Relaxed surfaces of TiWC2 (R-3m)

Miller indices refer to the conventional cell with roughly a = 3.1 Å, c = 15.2 Å. A slab's termination, or an adsorbate's site, needn't be the most stable one. Unless it was free, the lattice is the bulk crystal's, which may come from another functional.

A (10-14) slab with CO added as an adsorbate (C17OTi8W8), relaxed in RPBE with the first 16 atoms held:
34
Lattice="6.1639 0 0 0 6.1899 0 0 0 21.2975" pbc="T T F"
C 0 0.029 6.068
C 3.082 0.029 6.068
C 0 3.067 6.063
C 3.082 3.067 6.063
Ti 1.541 4.643 6.211
Ti 4.623 4.643 6.211
W 1.541 1.535 6.3
W 4.623 1.535 6.3
C 1.541 1.529 8.279
C 4.623 1.529 8.279
C 1.541 4.642 8.261
C 4.623 4.642 8.261
W 0 3.127 8.359
W 3.082 3.127 8.359
Ti 0 6.134 8.377
Ti 3.082 6.134 8.377
Ti 1.504 1.531 10.446
Ti 4.659 1.531 10.446
C 0 0.039 10.451
C 0 3.038 10.545
C 3.082 3.11 10.505
W 1.434 4.634 10.462
W 4.73 4.634 10.462
C 3.082 6.163 10.515
Ti 3.082 3.08 12.542
W 3.082 6.186 12.485
Ti 0 3.046 12.592
W 0 6.152 12.627
C 1.566 1.508 12.707
C 4.597 1.508 12.706
C 1.561 4.624 12.721
C 4.603 4.624 12.721
C 6.163 6.185 14.711
O 6.162 0.009 15.867

A (10-14) slab with CO added as an adsorbate (C17OTi8W8), relaxed in RPBE with the first 16 atoms held:
34
Lattice="6.1639 0 0 0 6.1899 0 0 0 21.2975" pbc="T T F"
C 0 0.029 6.068
C 3.082 0.029 6.068
C 0 3.067 6.063
C 3.082 3.067 6.063
Ti 1.541 4.643 6.211
Ti 4.623 4.643 6.211
W 1.541 1.535 6.3
W 4.623 1.535 6.3
C 1.541 1.529 8.279
C 4.623 1.529 8.279
C 1.541 4.642 8.261
C 4.623 4.642 8.261
W 0 3.127 8.359
W 3.082 3.127 8.359
Ti 0 6.134 8.377
Ti 3.082 6.134 8.377
Ti 1.517 1.602 10.433
Ti 4.647 1.602 10.433
C 0 0.031 10.509
C 0 3.036 10.517
C 3.082 3.111 10.53
W 1.45 4.575 10.451
W 4.714 4.575 10.451
C 3.082 6.166 10.524
W 0 6.188 12.494
W 3.082 6.18 12.486
Ti 3.082 3.088 12.565
C 1.55 1.493 12.722
C 4.614 1.493 12.722
Ti 0 3.067 12.688
C 1.546 4.657 12.729
C 4.618 4.657 12.729
C 0.008 3.027 14.889
O 0.015 2.998 16.037

A (10-14) slab with CO added as an adsorbate (C17OTi8W8), relaxed in RPBE with the first 16 atoms held:
34
Lattice="6.1639 0 0 0 6.1899 0 0 0 21.2975" pbc="T T F"
C 0 0.029 6.068
C 3.082 0.029 6.068
C 0 3.067 6.063
C 3.082 3.067 6.063
Ti 1.541 4.643 6.211
Ti 4.623 4.643 6.211
W 1.541 1.535 6.3
W 4.623 1.535 6.3
C 1.541 1.529 8.279
C 4.623 1.529 8.279
C 1.541 4.642 8.261
C 4.623 4.642 8.261
W 0 3.127 8.359
W 3.082 3.127 8.359
Ti 0 6.134 8.377
Ti 3.082 6.134 8.377
Ti 4.614 1.569 10.416
W 1.569 4.617 10.358
C 3.082 0.005 10.522
Ti 1.548 1.582 10.46
C 0.006 3.095 10.537
C 3.07 3.071 10.543
W 4.586 4.582 10.46
C 6.161 6.173 10.525
W 3.109 0.003 12.527
W 6.132 0 12.521
Ti 3.109 3.024 12.611
Ti 6.131 3.03 12.595
C 1.537 1.486 12.749
C 4.62 1.483 12.705
C 4.619 4.627 12.74
C 1.538 4.751 13.509
C 1.535 4.667 14.838
O 1.533 4.555 16.014
